Relaxed structures from a DFT study of these cases:
- S in place of one Cu atom 1.0 Å below the Al-terminated θ-CuAl2(001) surface
- S in place of one Cu atom 3.5 Å below the Al-terminated θ-CuAl2(001) surface

They can include metastable forms, forms that only their symmetry keeps from distorting, and reference structures, such as a clean host or a free molecule. Many lattices were held, and may come from another functional. Learned potentials proposed many of the starting structures, and made any amorphous part.

A slab (48 Al, 19 Cu and 1 S atoms), relaxed in rev-vdW-DF2 with the first 24 atoms held:
68
Lattice="8.5418 0 0 0 8.5418 0 0 0 25.7" pbc="T T F"
Al 2.135 0.783 5.5
Al 5.054 2.135 5.5
Al 7.758 2.135 5.5
Al 2.135 3.488 5.5
Al 6.406 5.054 5.5
Al 0.783 6.406 5.5
Al 3.488 6.406 5.5
Al 6.406 7.758 5.5
Cu 0 0 6.717
Cu 4.271 0 6.717
Cu 0 4.271 6.717
Cu 4.271 4.271 6.717
Al 6.406 0.783 7.934
Al 0.783 2.135 7.934
Al 3.488 2.135 7.934
Al 6.406 3.488 7.934
Al 2.135 5.054 7.934
Al 5.054 6.406 7.934
Al 7.758 6.406 7.934
Al 2.135 7.758 7.934
Cu 0 0 9.15
Cu 4.271 0 9.15
Cu 0 4.271 9.15
Cu 4.271 4.271 9.15
Al 2.132 0.782 10.359
Al 5.053 2.139 10.358
Al 7.776 2.139 10.363
Al 2.132 3.505 10.362
Al 6.41 5.037 10.363
Al 0.766 6.403 10.362
Al 3.49 6.402 10.359
Al 6.411 7.761 10.359
Cu 4.271 0 11.536
Cu 0.001 0 11.563
Cu 0 4.271 11.578
Cu 4.271 4.271 11.563
Al 6.409 0.794 12.741
Al 3.478 2.137 12.742
Al 5.066 6.405 12.741
Al 2.135 7.747 12.742
Al 0.767 2.144 12.782
Al 6.416 3.505 12.782
Al 2.128 5.036 12.783
Al 7.777 6.398 12.783
Cu 4.273 0 13.93
Cu 0.002 0 13.999
Cu 4.273 4.271 13.999
Cu 0.002 4.271 14.072
Al 2.151 0.728 15.128
Al 5.001 2.122 15.128
Al 3.546 6.42 15.129
Al 6.395 7.813 15.128
Al 7.746 2.153 15.159
Al 2.121 3.473 15.159
Al 6.426 5.069 15.157
Al 0.802 6.39 15.157
Cu 0.002 0.001 16.503
Cu 4.272 4.27 16.504
Cu 4.274 8.54 16.455
Al 0.845 2.161 17.43
Al 6.438 3.435 17.429
Al 2.112 5.114 17.43
Al 7.708 6.377 17.429
Al 6.402 0.816 17.479
Al 3.464 2.126 17.481
Al 5.09 6.412 17.478
Al 2.143 7.733 17.481
S 0.007 4.269 18.488

A slab (48 Al, 19 Cu and 1 S atoms), relaxed in rev-vdW-DF2 with the first 24 atoms held:
68
Lattice="8.5418 0 0 0 8.5418 0 0 0 25.7" pbc="T T F"
Al 2.135 0.783 5.5
Al 5.054 2.135 5.5
Al 7.758 2.135 5.5
Al 2.135 3.488 5.5
Al 6.406 5.054 5.5
Al 0.783 6.406 5.5
Al 3.488 6.406 5.5
Al 6.406 7.758 5.5
Cu 0 0 6.717
Cu 4.271 0 6.717
Cu 0 4.271 6.717
Cu 4.271 4.271 6.717
Al 6.406 0.783 7.934
Al 0.783 2.135 7.934
Al 3.488 2.135 7.934
Al 6.406 3.488 7.934
Al 2.135 5.054 7.934
Al 5.054 6.406 7.934
Al 7.758 6.406 7.934
Al 2.135 7.758 7.934
Cu 0 0 9.15
Cu 4.271 0 9.15
Cu 0 4.271 9.15
Cu 4.271 4.271 9.15
Al 2.127 0.763 10.369
Al 5.073 2.125 10.369
Al 7.782 2.129 10.369
Al 2.123 3.47 10.37
Al 6.418 5.075 10.369
Al 0.759 6.415 10.37
Al 3.469 6.42 10.369
Al 6.413 7.784 10.372
Cu 4.269 0.003 11.548
Cu 4.271 4.275 11.548
Cu 8.54 4.273 11.548
Cu 8.541 0.004 11.658
Al 3.478 2.118 12.742
Al 6.428 3.48 12.747
Al 2.11 5.066 12.745
Al 5.062 6.435 12.747
Al 6.419 0.742 12.762
Al 0.739 2.124 12.763
Al 7.801 6.425 12.761
Al 2.119 7.805 12.761
Cu 4.268 4.278 13.927
Cu 4.267 0.008 13.99
Cu 8.537 4.274 13.99
Al 5.061 2.1 15.183
Al 2.086 3.486 15.185
Al 6.446 5.08 15.18
Al 3.463 6.461 15.181
Al 2.316 0.853 15.279
Al 7.694 2.333 15.295
Al 0.83 6.23 15.279
Al 6.212 7.713 15.293
S 8.537 0.014 15.451
Cu 4.264 4.286 16.314
Cu 4.258 0.013 16.651
Cu 8.535 4.285 16.65
Al 6.287 1.02 17.739
Al 0.988 2.256 17.744
Al 3.716 2.26 17.653
Al 6.287 3.749 17.657
Al 2.237 4.832 17.651
Al 4.806 6.312 17.651
Al 7.539 6.318 17.74
Al 2.223 7.561 17.739
Cu 8.526 0.019 17.908
